Relaxed crystal structures

RaLaCo2O5 (C2/m), relaxed in r2SCAN+U:
{"group": "C2/m", "cell": {"a": 7.984, "b": 8.155, "c": 7.767, "beta": 90.18}, "sites": [["Ra", "4g", 0, 0.2439, 0], ["La", "4h", 0, 0.2457, 0.5], ["Co", "4i", 0.2541, 0, 0.7472], ["Co", "4i", 0.2637, 0, 0.2499], ["O", "4i", 0.0294, 0, 0.6924], ["O", "4i", 0.2525, 0, 0.995], ["O", "4i", 0.4799, 0, 0.6915], ["O", "8j", 0.2475, 0.2365, 0.3022]]}

Cs2Co2O5 (R3m), relaxed in r2SCAN+U:
{"group": "R3m", "cell": {"a": 5.797, "c": 19.771}, "sites": [["Cs", "3a", 0, 0, 0.02], ["Cs", "3a", 0, 0, 0.4749], ["Co", "3a", 0, 0, 0.2528], ["Co", "3a", 0, 0, 0.6516], ["O", "3a", 0, 0, 0.1666], ["O", "3a", 0, 0, 0.7377], ["O", "9b", 0.4998, 0.5002, -0.0475]]}
